Relaxed crystal structures

PbCdF6 (R-3), relaxed in r2SCAN:
{"group": "R-3", "cell": {"a": 5.315, "c": 15.34}, "sites": [["Pb", "3a", 0, 0, 0], ["Cd", "3b", 0, 0, 0.5], ["F", "18f", 0.0114, 0.3215, 0.0796]]}

CdF2 (P42/mnm), relaxed in r2SCAN:
{"group": "P4_2/mnm", "cell": {"a": 5.103, "c": 3.516}, "sites": [["Cd", "2a", 0, 0, 0], ["F", "4f", 0.3067, 0.3067, 0]]}

PbZrF6 (Cmme), relaxed in r2SCAN:
{"group": "Cmme", "cell": {"a": 7.542, "b": 11.221, "c": 5.334}, "sites": [["Pb", "4g", 0, 0.25, 0.4686], ["Zr", "4a", 0.25, 0, 0], ["F", "8m", 0, 0.0701, 0.1616], ["F", "16o", 0.1871, 0.1281, 0.7441]]}

PbSiF6 (R-3m), relaxed in r2SCAN:
{"group": "R-3m", "cell": {"a": 7.047, "c": 6.727}, "sites": [["Pb", "3a", 0, 0, 0], ["Si", "3b", 0, 0, 0.5], ["F", "18h", 0.1119, 0.8881, 0.649]]}

Li2PbF6 (P-31m), relaxed in r2SCAN:
{"group": "P-31m", "cell": {"a": 5, "c": 4.667}, "sites": [["Li", "2c", "1/3", "2/3", 0], ["Pb", "1b", 0, 0, 0.5], ["F", "6k", 0.338, 0, 0.2392]]}

LiPbF5 (C2/c), relaxed in r2SCAN:
{"group": "C2/c", "cell": {"a": 8.412, "b": 7.121, "c": 8.267, "beta": 120.52}, "sites": [["Li", "4e", 0, 0.4266, 0.25], ["Pb", "4a", 0, 0, 0], ["F", "4e", 0, 0.913, 0.25], ["F", "8f", 0.045, 0.2699, 0.451], ["F", "8f", 0.2235, 0.4492, 0.8438]]}

LiPbF5 (C2/c), relaxed in r2SCANh:
{"group": "C2/c", "cell": {"a": 8.404, "b": 7.131, "c": 8.234, "beta": 120.49}, "sites": [["Li", "4e", 0, 0.4268, 0.25], ["Pb", "4a", 0, 0, 0], ["F", "4e", 0, 0.9145, 0.25], ["F", "8f", 0.0427, 0.2682, 0.4494], ["F", "8f", 0.2245, 0.4518, 0.8445]]}

PbSiF6 (R-3), relaxed in r2SCAN:
{"group": "R-3", "cell": {"a": 5.147, "c": 14.223}, "sites": [["Si", "3a", 0, 0, 0], ["Pb", "3b", 0, 0, 0.5], ["F", "18f", -0.0479, 0.2415, 0.0688]]}
